Relaxed structures from a DFT study of interstitial Ti inside the layer in free-standing monolayer 2H-WSe2

They can include metastable forms and reference structures, such as a clean host or a free molecule. Learned potentials proposed many of the starting structures, and made any amorphous part.

A slab (Se72TiW36, charge +2), relaxed in r2SCAN+rVV10:
109
Lattice="19.7951 0 0 -9.8975 17.143 0 0 0 19" pbc="T T F"
Se -1.661 4.984 7.719
Se -6.44 13.221 7.732
Se -7.997 16.06 7.711
Se 4.741 16.091 7.725
Se 6.598 1.914 7.831
Se 9.89 1.918 7.828
Se 13.192 1.906 7.837
Se -0.001 2.047 7.835
Se 1.655 4.848 7.813
Se 4.954 4.759 7.838
Se 8.249 4.769 7.832
Se 11.544 4.767 7.837
Se 14.848 4.766 7.838
Se 3.309 7.63 7.829
Se 6.607 7.62 7.828
Se 9.896 7.627 7.836
Se 13.187 7.621 7.828
Se -3.314 7.669 7.827
Se 0.017 7.688 7.828
Se 4.932 10.447 7.835
Se -4.922 10.45 7.829
Se -1.642 10.484 7.822
Se 1.638 10.478 7.818
Se 8.256 10.493 7.839
Se 11.546 10.487 7.838
Se -3.247 13.316 7.828
Se -0.008 13.322 7.823
Se 3.229 13.285 7.829
Se 6.473 13.257 7.767
Se 8.092 16.103 7.809
Se -4.86 16.162 7.833
Se -1.642 16.189 7.823
Se 1.583 16.187 7.829
Se 3.265 1.889 7.86
Se 16.558 1.874 7.904
Se 9.92 13.437 7.911
W 6.634 0.006 9.5
W 9.868 0.013 9.5
W 18.392 0.809 9.5
W 4.943 2.846 9.5
W 8.247 2.865 9.5
W 11.541 2.857 9.5
W 14.835 2.864 9.5
W 1.669 2.993 9.5
W -1.596 3.313 9.5
W 3.304 5.734 9.5
W 6.603 5.722 9.5
W 9.895 5.721 9.5
W 13.199 5.723 9.5
W -3.299 5.778 9.5
W -0.003 5.797 9.5
W -1.649 8.602 9.5
W 1.666 8.603 9.5
W 4.954 8.556 9.5
W 8.246 8.581 9.5
W 11.549 8.579 9.5
W 14.836 8.572 9.5
W -6.554 11.409 9.5
W -3.277 11.417 9.5
W -0.002 11.426 9.5
W 3.269 11.397 9.5
W 6.57 11.422 9.5
W 9.904 11.457 9.5
W -7.907 14.107 9.5
W -4.898 14.237 9.5
W 4.866 14.233 9.5
W 7.989 14.174 9.5
W -1.627 14.285 9.5
W 1.611 14.276 9.5
Ti 10.174 15.951 9.5
W 6.216 16.89 9.5
W -6.501 17.076 9.5
W 3.233 17.118 9.5
Se 3.265 1.889 11.14
Se 16.558 1.874 11.096
Se 9.92 13.437 11.09
Se 6.598 1.914 11.17
Se 9.89 1.918 11.172
Se 13.192 1.906 11.163
Se -0.001 2.047 11.165
Se 1.655 4.848 11.187
Se 4.954 4.759 11.162
Se 8.249 4.769 11.168
Se 11.544 4.767 11.164
Se 14.848 4.766 11.162
Se 3.309 7.63 11.172
Se 6.607 7.62 11.172
Se 9.896 7.627 11.165
Se 13.187 7.621 11.173
Se -3.314 7.669 11.173
Se 0.017 7.688 11.172
Se 4.932 10.447 11.166
Se -4.922 10.45 11.171
Se -1.642 10.484 11.178
Se 1.638 10.478 11.182
Se 8.256 10.493 11.162
Se 11.546 10.487 11.162
Se -3.247 13.316 11.172
Se -0.008 13.322 11.177
Se 3.229 13.285 11.172
Se 6.473 13.257 11.233
Se 8.092 16.103 11.191
Se -4.86 16.162 11.167
Se -1.642 16.189 11.177
Se 1.583 16.187 11.171
Se -1.661 4.984 11.281
Se -6.44 13.221 11.268
Se -7.997 16.06 11.289
Se 4.741 16.091 11.275

A slab (Se72TiW36, charge +2, net moment 2 μB), relaxed in r2SCAN+rVV10:
109
Lattice="19.7951 0 0 -9.8975 17.143 0 0 0 19" pbc="T T F"
Se -1.656 4.992 7.707
Se -8.02 16.05 7.68
Se 4.741 16.069 7.708
Se 3.328 1.892 7.837
Se 6.614 1.903 7.832
Se 9.894 1.901 7.825
Se 13.182 1.887 7.836
Se 0.008 2.006 7.84
Se 1.663 4.803 7.832
Se 4.964 4.762 7.833
Se 8.254 4.755 7.829
Se 11.546 4.754 7.836
Se 14.847 4.771 7.835
Se 3.313 7.622 7.827
Se 6.605 7.607 7.828
Se 9.899 7.605 7.828
Se 13.191 7.612 7.825
Se -3.32 7.677 7.829
Se 0.024 7.681 7.828
Se -4.936 10.467 7.82
Se -1.648 10.483 7.823
Se 1.641 10.474 7.82
Se 4.946 10.452 7.827
Se 8.248 10.451 7.833
Se 11.55 10.451 7.832
Se -6.544 13.261 7.821
Se -3.285 13.317 7.83
Se -0.012 13.316 7.823
Se 3.251 13.27 7.828
Se 6.564 13.29 7.833
Se 9.917 13.302 7.837
Se 8.16 16.122 7.84
Se -4.867 16.167 7.821
Se -1.643 16.172 7.82
Se 1.582 16.168 7.829
Se 16.506 1.891 7.881
W 18.27 0.874 9.5
W 11.54 2.841 9.499
W 1.717 2.908 9.5
W 4.963 2.853 9.499
W 8.259 2.853 9.499
W 14.81 2.871 9.499
W -1.629 3.344 9.5
W 3.314 5.727 9.499
W 6.611 5.71 9.499
W 9.895 5.707 9.499
W 13.2 5.716 9.499
W -3.297 5.783 9.499
W -0.002 5.79 9.499
W -1.648 8.598 9.499
W 1.672 8.596 9.499
W 4.956 8.559 9.499
W 8.251 8.55 9.499
W 11.548 8.552 9.499
W 14.826 8.588 9.499
W -6.574 11.385 9.499
W -3.292 11.417 9.499
W -0.004 11.423 9.499
W 3.283 11.385 9.499
W 6.588 11.397 9.499
W 9.901 11.405 9.499
W -8.171 14.2 9.5
W 4.876 14.238 9.5
W 8.232 14.191 9.5
W -4.927 14.264 9.499
W -1.643 14.273 9.499
W 1.62 14.259 9.499
Ti -9.332 16.803 9.5
W 6.181 16.871 9.5
W -6.494 17.108 9.5
W -3.257 17.132 9.499
W -0.031 17.14 9.499
W 3.235 17.094 9.499
Se 16.506 1.891 11.118
Se 3.328 1.892 11.162
Se 6.614 1.903 11.166
Se 9.894 1.901 11.173
Se 13.182 1.887 11.163
Se 0.008 2.006 11.16
Se 1.663 4.803 11.166
Se 4.964 4.762 11.165
Se 8.254 4.755 11.169
Se 11.546 4.755 11.162
Se 14.847 4.772 11.163
Se 3.312 7.622 11.171
Se 6.605 7.607 11.17
Se 9.9 7.605 11.17
Se 13.191 7.612 11.172
Se -3.32 7.678 11.169
Se 0.023 7.682 11.17
Se -4.936 10.467 11.178
Se -1.648 10.483 11.174
Se 1.64 10.474 11.179
Se 4.946 10.451 11.172
Se 8.248 10.45 11.165
Se 11.55 10.451 11.166
Se -6.543 13.261 11.178
Se -3.285 13.317 11.168
Se -0.012 13.316 11.175
Se 3.25 13.27 11.17
Se 6.564 13.289 11.166
Se 9.917 13.301 11.162
Se 8.16 16.122 11.16
Se -4.867 16.167 11.177
Se -1.643 16.172 11.178
Se 1.582 16.168 11.169
Se -1.656 4.992 11.291
Se -8.019 16.05 11.32
Se 4.74 16.069 11.292

A slab (Se72TiW36), relaxed in r2SCAN+rVV10:
109
Lattice="19.7951 0 0 -9.8975 17.143 0 0 0 19" pbc="T T F"
Se -1.65 5.01 7.705
Se -8.033 16.066 7.692
Se 4.734 16.066 7.706
Se 3.34 1.894 7.835
Se 6.619 1.907 7.833
Se 9.894 1.905 7.83
Se 13.184 1.892 7.84
Se 1.66 4.802 7.844
Se 4.959 4.767 7.838
Se 8.254 4.763 7.831
Se 11.549 4.76 7.839
Se 14.85 4.778 7.84
Se 3.312 7.631 7.827
Se 6.606 7.614 7.833
Se 9.899 7.612 7.831
Se 13.194 7.621 7.829
Se -3.315 7.688 7.83
Se 0.025 7.696 7.825
Se -4.937 10.478 7.822
Se -1.648 10.495 7.825
Se 1.642 10.481 7.823
Se 4.945 10.458 7.827
Se 8.248 10.464 7.838
Se 11.555 10.457 7.833
Se -6.546 13.277 7.827
Se -3.284 13.324 7.829
Se -0.015 13.323 7.825
Se 3.245 13.274 7.825
Se 6.569 13.304 7.844
Se 9.927 13.303 7.835
Se -4.874 16.173 7.827
Se -1.645 16.179 7.822
Se 1.582 16.17 7.831
Se 16.502 1.901 7.865
Se 0.019 1.997 7.857
Se 8.178 16.127 7.857
W 18.229 0.904 9.5
W 11.54 2.847 9.499
W 1.735 2.889 9.5
W 4.971 2.855 9.5
W 8.259 2.863 9.499
W 14.815 2.875 9.499
W -1.616 3.367 9.499
W 3.312 5.744 9.499
W 6.609 5.714 9.499
W 9.898 5.713 9.499
W 13.202 5.725 9.499
W -3.292 5.795 9.499
W -0.012 5.817 9.499
W -4.962 8.598 9.499
W -1.643 8.612 9.499
W 1.671 8.602 9.499
W 4.955 8.568 9.499
W 8.253 8.561 9.499
W 11.547 8.559 9.499
W -6.572 11.395 9.5
W -3.292 11.427 9.499
W -0.004 11.431 9.499
W 3.284 11.395 9.499
W 6.579 11.402 9.5
W 9.91 11.41 9.5
W -8.175 14.21 9.5
W 4.855 14.245 9.5
W 8.263 14.195 9.5
W -4.917 14.267 9.5
W -1.645 14.28 9.499
W 1.618 14.259 9.499
Ti -9.389 16.847 9.5
W 6.174 16.86 9.5
W -6.497 17.118 9.5
W -3.257 17.136 9.5
W -0.03 17.141 9.499
W 3.232 17.096 9.499
Se 16.502 1.901 11.133
Se 0.019 1.998 11.142
Se 8.177 16.128 11.142
Se 3.34 1.895 11.165
Se 6.619 1.907 11.166
Se 9.894 1.905 11.169
Se 13.185 1.893 11.158
Se 1.66 4.802 11.154
Se 4.959 4.768 11.161
Se 8.254 4.763 11.168
Se 11.549 4.76 11.159
Se 14.851 4.778 11.158
Se 3.312 7.631 11.172
Se 6.606 7.614 11.166
Se 9.899 7.612 11.168
Se 13.194 7.621 11.169
Se -3.315 7.687 11.167
Se 0.024 7.696 11.173
Se -4.936 10.477 11.176
Se -1.648 10.495 11.173
Se 1.642 10.481 11.175
Se 4.944 10.458 11.172
Se 8.248 10.464 11.161
Se 11.556 10.457 11.166
Se -6.545 13.276 11.173
Se -3.283 13.324 11.17
Se -0.015 13.322 11.173
Se 3.245 13.274 11.173
Se 6.569 13.304 11.155
Se 9.927 13.303 11.165
Se -4.873 16.173 11.173
Se -1.645 16.179 11.176
Se 1.582 16.17 11.168
Se -1.65 5.01 11.293
Se -8.032 16.066 11.308
Se 4.734 16.066 11.293

A slab (Se72TiW36), relaxed in r2SCAN+rVV10:
109
Lattice="19.7951 0 0 -9.8975 17.143 0 0 0 19" pbc="T T F"
Se 0.001 2.122 7.698
Se -6.409 13.224 7.698
Se 6.41 13.224 7.699
Se 3.302 1.931 7.841
Se 6.602 1.905 7.84
Se 9.898 1.907 7.834
Se 13.194 1.905 7.84
Se 16.494 1.931 7.841
Se -1.666 4.823 7.832
Se 1.667 4.824 7.832
Se 4.957 4.77 7.831
Se 8.251 4.759 7.834
Se 11.545 4.759 7.834
Se 14.839 4.77 7.831
Se -3.291 7.623 7.826
Se 0 7.635 7.828
Se 3.292 7.623 7.826
Se 6.595 7.607 7.831
Se 9.898 7.615 7.84
Se 13.201 7.607 7.831
Se -4.903 10.429 7.832
Se 4.904 10.43 7.832
Se -1.634 10.467 7.828
Se 1.635 10.467 7.828
Se 8.226 10.46 7.841
Se 11.571 10.46 7.841
Se -3.236 13.316 7.833
Se 0 13.324 7.826
Se 3.237 13.316 7.832
Se -4.923 16.178 7.841
Se -1.638 16.192 7.831
Se 1.638 16.192 7.831
Se 4.924 16.178 7.841
Se 9.898 13.296 7.87
Se -8.215 16.208 7.87
Se 8.217 16.208 7.87
W 3.352 0.029 9.5
W 9.898 0.004 9.501
W 16.445 0.029 9.5
W 0.001 0.478 9.499
W -1.633 2.933 9.5
W 1.633 2.933 9.5
W 4.952 2.876 9.501
W 8.252 2.858 9.501
W 11.544 2.858 9.501
W 14.844 2.875 9.5
W -3.315 5.74 9.501
W 3.316 5.74 9.501
W 6.603 5.711 9.501
W 9.898 5.709 9.501
W 13.193 5.711 9.501
W 0 5.751 9.501
W -4.933 8.543 9.501
W 4.934 8.544 9.501
W -1.645 8.573 9.501
W 1.646 8.573 9.501
W 8.233 8.559 9.501
W 11.563 8.559 9.501
W -6.523 11.404 9.501
W -3.267 11.409 9.501
W 0.001 11.423 9.501
W 3.268 11.409 9.501
W 6.524 11.404 9.5
W 9.898 11.369 9.5
W -7.833 14.045 9.499
W 7.834 14.046 9.5
W -4.89 14.232 9.5
W 4.891 14.232 9.5
W -1.618 14.285 9.501
W 1.619 14.285 9.501
Ti 9.899 15.237 9.499
W -3.281 17.135 9.501
W 3.282 17.135 9.501
Se 9.898 13.297 11.129
Se -8.216 16.208 11.129
Se 8.218 16.208 11.129
Se 3.302 1.931 11.159
Se 6.601 1.905 11.162
Se 9.898 1.907 11.168
Se 13.195 1.905 11.161
Se 16.495 1.931 11.159
Se -1.666 4.823 11.169
Se 1.667 4.823 11.169
Se 4.957 4.77 11.171
Se 8.251 4.759 11.168
Se 11.545 4.759 11.168
Se 14.839 4.769 11.171
Se -3.291 7.622 11.176
Se 0 7.635 11.174
Se 3.292 7.623 11.175
Se 6.595 7.607 11.171
Se 9.898 7.615 11.162
Se 13.201 7.607 11.171
Se -4.903 10.43 11.169
Se 4.904 10.43 11.169
Se -1.635 10.467 11.174
Se 1.636 10.467 11.174
Se 8.226 10.46 11.16
Se 11.571 10.46 11.159
Se -3.237 13.316 11.169
Se 0.001 13.324 11.176
Se 3.238 13.316 11.169
Se -4.924 16.178 11.16
Se -1.638 16.192 11.171
Se 1.639 16.192 11.171
Se 4.925 16.178 11.159
Se 0.001 2.121 11.302
Se -6.41 13.224 11.302
Se 6.411 13.224 11.302

A slab (Se72TiW36, net moment 2 μB), relaxed in r2SCAN+rVV10:
109
Lattice="19.7951 0 0 -9.8975 17.143 0 0 0 19" pbc="T T F"
Se -1.664 5.013 7.74
Se -4.758 16.099 7.724
Se 4.76 16.091 7.726
Se 6.589 1.899 7.841
Se 9.898 1.914 7.831
Se 13.208 1.904 7.84
Se -0.009 2.157 7.812
Se 4.934 4.756 7.841
Se 8.241 4.759 7.839
Se 11.548 4.763 7.84
Se 14.854 4.766 7.841
Se 1.657 4.96 7.753
Se 6.604 7.615 7.832
Se 9.896 7.616 7.834
Se 13.189 7.622 7.832
Se -3.324 7.695 7.83
Se 0.009 7.731 7.826
Se 3.322 7.674 7.831
Se -4.941 10.482 7.825
Se -1.639 10.503 7.822
Se 1.648 10.5 7.821
Se 4.949 10.473 7.827
Se 8.251 10.473 7.837
Se 11.548 10.473 7.835
Se -6.526 13.29 7.828
Se -3.246 13.3 7.826
Se 0.005 13.33 7.822
Se 3.253 13.291 7.825
Se 6.535 13.292 7.818
Se -8.061 16.082 7.78
Se 8.129 16.107 7.836
Se -1.603 16.182 7.828
Se 1.61 16.182 7.829
Se 3.225 1.839 7.926
Se 16.578 1.857 7.912
Se 9.911 13.351 7.857
W 9.901 0.007 9.5
Ti 1.296 0.619 9.5
W 18.44 0.783 9.501
W 4.933 2.846 9.5
W 8.248 2.852 9.5
W 11.55 2.853 9.5
W 14.854 2.859 9.5
W 1.638 3.212 9.5
W -1.624 3.308 9.5
W 6.589 5.714 9.5
W 9.894 5.714 9.5
W 13.202 5.72 9.5
W -3.31 5.805 9.5
W 3.294 5.783 9.5
W 0.004 5.856 9.5
W -1.654 8.63 9.5
W 1.666 8.629 9.5
W 4.967 8.59 9.5
W 8.248 8.568 9.5
W 11.545 8.568 9.5
W 14.827 8.601 9.5
W -6.577 11.41 9.5
W -3.28 11.417 9.5
W 0.006 11.442 9.5
W 3.289 11.412 9.5
W 6.582 11.415 9.5
W 9.902 11.426 9.5
W -8.149 14.216 9.5
W 8.166 14.192 9.5
W -4.86 14.262 9.5
W -1.619 14.275 9.5
W 1.632 14.272 9.5
W 4.867 14.252 9.5
W -6.252 16.904 9.5
W 6.254 16.868 9.5
W -3.244 17.105 9.5
W 3.252 17.114 9.5
Se 3.225 1.839 11.075
Se 16.578 1.858 11.089
Se 9.911 13.351 11.143
Se 6.589 1.899 11.159
Se 9.898 1.914 11.169
Se 13.208 1.904 11.16
Se -0.009 2.157 11.19
Se 4.935 4.756 11.159
Se 8.241 4.759 11.161
Se 11.548 4.763 11.161
Se 14.854 4.767 11.16
Se 1.657 4.96 11.247
Se 6.604 7.615 11.168
Se 9.896 7.616 11.166
Se 13.189 7.622 11.168
Se -3.324 7.695 11.17
Se 0.009 7.731 11.174
Se 3.322 7.674 11.169
Se -4.941 10.482 11.175
Se -1.639 10.503 11.178
Se 1.648 10.5 11.18
Se 4.949 10.473 11.173
Se 8.251 10.473 11.164
Se 11.548 10.473 11.165
Se -6.526 13.29 11.172
Se -3.246 13.3 11.174
Se 0.005 13.33 11.178
Se 3.253 13.291 11.175
Se 6.535 13.292 11.182
Se -8.06 16.082 11.22
Se 8.128 16.107 11.165
Se -1.603 16.182 11.172
Se 1.61 16.182 11.171
Se -1.665 5.013 11.26
Se -4.758 16.099 11.276
Se 4.76 16.091 11.274

A slab (Se72TiW36, charge +1, net moment 1 μB), relaxed in r2SCAN+rVV10:
109
Lattice="19.7951 0 0 -9.8975 17.143 0 0 0 19" pbc="T T F"
Se -1.655 5 7.704
Se -8.027 16.061 7.678
Se 4.74 16.076 7.705
Se 3.331 1.9 7.833
Se 6.615 1.908 7.828
Se 9.89 1.907 7.823
Se 13.18 1.895 7.83
Se 0.008 2.01 7.836
Se 1.664 4.804 7.834
Se 4.96 4.767 7.833
Se 8.252 4.764 7.824
Se 11.545 4.762 7.83
Se 14.845 4.78 7.83
Se 3.313 7.631 7.822
Se 6.606 7.614 7.826
Se 9.897 7.613 7.824
Se 13.19 7.623 7.823
Se -3.317 7.685 7.823
Se 0.024 7.688 7.823
Se -4.937 10.476 7.816
Se -1.647 10.493 7.82
Se 1.644 10.48 7.818
Se 4.946 10.457 7.823
Se 8.249 10.462 7.833
Se 11.552 10.459 7.828
Se -6.548 13.274 7.825
Se -3.284 13.324 7.824
Se -0.013 13.323 7.82
Se 3.251 13.278 7.823
Se 6.569 13.298 7.834
Se 9.917 13.306 7.834
Se 8.162 16.13 7.837
Se -4.874 16.176 7.825
Se -1.645 16.179 7.816
Se 1.583 16.172 7.824
Se 16.507 1.898 7.876
W 9.868 -0.001 9.493
W 18.269 0.881 9.496
W 11.538 2.85 9.492
W 1.72 2.9 9.497
W 4.966 2.855 9.496
W 8.254 2.864 9.494
W 14.811 2.877 9.492
W -1.627 3.35 9.494
W 3.312 5.741 9.495
W 6.609 5.715 9.495
W 9.896 5.714 9.493
W 13.198 5.725 9.492
W -3.298 5.791 9.492
W -0.003 5.8 9.494
W -4.964 8.596 9.493
W -1.646 8.607 9.493
W 1.672 8.6 9.494
W 4.957 8.566 9.495
W 8.252 8.56 9.495
W 11.544 8.56 9.494
W -6.574 11.391 9.495
W -3.293 11.426 9.494
W -0.001 11.429 9.494
W 3.286 11.396 9.495
W 6.582 11.403 9.496
W 9.908 11.412 9.496
W -8.181 14.214 9.498
W 4.873 14.245 9.495
W 8.245 14.202 9.497
W -4.919 14.268 9.496
W -1.645 14.281 9.494
W 1.62 14.264 9.494
Ti -9.336 16.814 9.502
W 6.181 16.878 9.495
W -6.506 17.12 9.498
W -3.256 17.139 9.495
W 3.233 17.103 9.493
Se 16.504 1.9 11.11
Se 3.331 1.901 11.161
Se 6.616 1.908 11.163
Se 9.891 1.907 11.163
Se 13.18 1.896 11.154
Se 0.005 2.013 11.155
Se 1.663 4.806 11.156
Se 4.961 4.768 11.158
Se 8.253 4.764 11.164
Se 11.546 4.762 11.155
Se 14.845 4.78 11.154
Se 3.313 7.631 11.168
Se 6.606 7.614 11.164
Se 9.898 7.612 11.164
Se 13.191 7.622 11.163
Se -3.317 7.685 11.162
Se 0.023 7.689 11.165
Se -4.936 10.475 11.172
Se -1.647 10.492 11.167
Se 1.643 10.48 11.171
Se 4.945 10.457 11.168
Se 8.248 10.461 11.158
Se 11.553 10.457 11.163
Se -6.546 13.271 11.169
Se -3.282 13.323 11.165
Se -0.013 13.323 11.167
Se 3.251 13.279 11.165
Se 6.567 13.298 11.157
Se 9.916 13.305 11.161
Se 8.158 16.131 11.154
Se -4.871 16.175 11.168
Se -1.643 16.179 11.172
Se 1.583 16.173 11.163
Se -1.657 5.001 11.283
Se -8.024 16.059 11.322
Se 4.738 16.077 11.284

A slab (Se72TiW36, charge +1, net moment 1 μB), relaxed in r2SCAN+rVV10:
109
Lattice="19.7951 0 0 -9.8975 17.143 0 0 0 19" pbc="T T F"
Se 0 2.12 7.698
Se -6.421 13.223 7.704
Se 6.415 13.219 7.688
Se 3.302 1.932 7.838
Se 6.6 1.904 7.837
Se 9.895 1.908 7.831
Se 13.189 1.911 7.837
Se 16.488 1.941 7.835
Se -1.665 4.823 7.832
Se 1.669 4.822 7.83
Se 4.957 4.768 7.829
Se 8.251 4.756 7.831
Se 11.544 4.758 7.831
Se 14.838 4.773 7.83
Se -3.289 7.624 7.825
Se 0.003 7.636 7.828
Se 3.293 7.622 7.824
Se 6.596 7.601 7.829
Se 9.9 7.607 7.837
Se 13.203 7.605 7.829
Se -4.902 10.429 7.83
Se 4.911 10.425 7.833
Se 8.233 10.448 7.838
Se -1.632 10.47 7.828
Se 1.642 10.471 7.827
Se 11.574 10.451 7.84
Se -3.242 13.319 7.833
Se 0.001 13.325 7.825
Se 3.246 13.325 7.838
Se -4.924 16.179 7.84
Se -1.639 16.192 7.83
Se 1.637 16.195 7.83
Se 4.921 16.192 7.838
Se 9.903 13.292 7.868
Se -8.215 16.194 7.878
Se 8.199 16.211 7.859
W 3.35 0.032 9.5
W 9.896 0.006 9.5
W 13.178 -0.001 9.5
W 16.434 0.046 9.5
W 0.012 0.486 9.5
W -1.642 2.928 9.5
W 1.638 2.931 9.5
W 4.952 2.873 9.5
W 8.25 2.856 9.5
W 11.54 2.859 9.5
W 14.84 2.878 9.5
W -3.314 5.741 9.5
W 0.004 5.749 9.5
W 3.317 5.739 9.5
W 6.604 5.707 9.5
W 9.897 5.704 9.5
W 13.192 5.711 9.5
W -4.933 8.543 9.5
W 4.938 8.537 9.5
W -1.643 8.575 9.5
W 1.65 8.576 9.5
W 8.237 8.552 9.5
W 11.563 8.552 9.5
W -6.525 11.399 9.5
W -3.268 11.41 9.5
W 0.005 11.425 9.5
W 3.277 11.411 9.5
W 6.54 11.403 9.5
W 9.901 11.357 9.5
W -7.863 14.036 9.5
W 7.828 13.995 9.5
W -4.9 14.238 9.5
W -1.62 14.286 9.5
W 1.618 14.29 9.5
W 4.914 14.254 9.5
Ti 9.865 15.263 9.5
W -3.282 17.136 9.5
Se 9.903 13.292 11.132
Se -8.215 16.194 11.122
Se 8.2 16.212 11.141
Se 3.302 1.932 11.163
Se 6.6 1.904 11.163
Se 9.895 1.908 11.169
Se 13.189 1.911 11.163
Se 16.488 1.941 11.165
Se -1.665 4.823 11.168
Se 1.669 4.822 11.17
Se 4.957 4.768 11.171
Se 8.251 4.756 11.169
Se 11.544 4.758 11.169
Se 14.838 4.773 11.171
Se -3.289 7.624 11.176
Se 0.003 7.636 11.172
Se 3.293 7.622 11.176
Se 6.596 7.601 11.171
Se 9.9 7.607 11.163
Se 13.203 7.605 11.172
Se -4.902 10.429 11.17
Se 4.911 10.425 11.167
Se 8.234 10.448 11.162
Se -1.632 10.47 11.173
Se 1.642 10.471 11.173
Se 11.574 10.451 11.16
Se -3.242 13.319 11.167
Se 0.001 13.325 11.176
Se 3.246 13.325 11.162
Se -4.924 16.179 11.16
Se -1.639 16.192 11.171
Se 1.637 16.195 11.171
Se 4.921 16.192 11.163
Se 0 2.12 11.302
Se -6.421 13.223 11.296
Se 6.415 13.219 11.312

A slab (Se72TiW36, charge +1, net moment 1 μB), relaxed in HSE06:
109
Lattice="19.7233 0 0 -9.8616 17.0809 0 0 0 19" pbc="T T F"
Se -1.646 4.99 7.721
Se -7.986 15.998 7.683
Se 4.717 16.011 7.721
Se 3.327 1.895 7.84
Se 6.598 1.899 7.837
Se 9.859 1.899 7.836
Se 13.135 1.887 7.844
Se 0.008 2.012 7.849
Se 4.948 4.75 7.842
Se 8.228 4.746 7.835
Se 11.508 4.743 7.844
Se 1.663 4.789 7.844
Se 14.795 4.762 7.844
Se 3.305 7.604 7.832
Se 6.586 7.585 7.836
Se 9.865 7.582 7.835
Se 13.147 7.593 7.835
Se -3.302 7.659 7.835
Se 0.027 7.663 7.833
Se -4.915 10.437 7.826
Se 1.64 10.441 7.829
Se 4.929 10.417 7.832
Se 8.222 10.42 7.842
Se 11.516 10.417 7.837
Se -1.639 10.454 7.831
Se -6.519 13.222 7.831
Se 3.238 13.226 7.833
Se 6.546 13.246 7.844
Se -3.269 13.275 7.834
Se -0.011 13.273 7.831
Se 9.884 13.251 7.84
Se -4.848 16.115 7.831
Se -1.634 16.119 7.827
Se 1.578 16.111 7.836
Se 8.123 16.068 7.849
Se 16.454 1.887 7.894
W 18.211 0.873 9.501
W 4.955 2.844 9.501
W 11.5 2.837 9.502
W 1.724 2.891 9.501
W 8.23 2.853 9.502
W 14.759 2.866 9.502
W -1.616 3.336 9.501
W 3.305 5.72 9.501
W 6.59 5.693 9.502
W 9.865 5.692 9.502
W 13.155 5.703 9.502
W -3.285 5.773 9.502
W 0.003 5.785 9.501
W 4.942 8.534 9.502
W 8.226 8.526 9.502
W 11.506 8.527 9.502
W -4.942 8.565 9.502
W -1.636 8.577 9.502
W 1.668 8.568 9.502
W -6.546 11.349 9.501
W -3.279 11.384 9.501
W 0 11.387 9.502
W 3.275 11.352 9.502
W 6.56 11.358 9.501
W 9.876 11.367 9.501
W 8.22 14.143 9.501
W -8.148 14.157 9.5
W -4.899 14.215 9.501
W -1.637 14.228 9.502
W 1.615 14.209 9.502
W 4.853 14.186 9.502
Ti -9.289 16.749 9.5
W 6.165 16.813 9.501
W 3.219 17.039 9.502
W -6.473 17.059 9.5
W -3.239 17.075 9.501
W -0.027 17.078 9.502
Se 16.455 1.887 11.109
Se 3.327 1.894 11.161
Se 6.597 1.899 11.165
Se 9.858 1.898 11.169
Se 13.136 1.887 11.161
Se 0.008 2.012 11.153
Se 4.948 4.749 11.16
Se 8.227 4.746 11.168
Se 11.508 4.743 11.161
Se 1.663 4.788 11.158
Se 14.795 4.762 11.161
Se 3.305 7.603 11.171
Se 6.586 7.585 11.167
Se 9.865 7.583 11.168
Se 13.147 7.594 11.168
Se -3.302 7.659 11.169
Se 0.027 7.663 11.171
Se -4.915 10.437 11.176
Se 1.64 10.441 11.175
Se 4.929 10.417 11.171
Se 8.222 10.421 11.16
Se 11.516 10.417 11.165
Se -1.639 10.454 11.172
Se -6.519 13.222 11.17
Se 3.239 13.226 11.171
Se 6.546 13.246 11.158
Se -3.27 13.275 11.168
Se -0.012 13.273 11.173
Se 9.885 13.252 11.162
Se -4.849 16.115 11.17
Se -1.635 16.119 11.177
Se 1.578 16.111 11.169
Se 8.124 16.068 11.153
Se -1.646 4.99 11.282
Se -7.987 15.998 11.317
Se 4.718 16.011 11.283
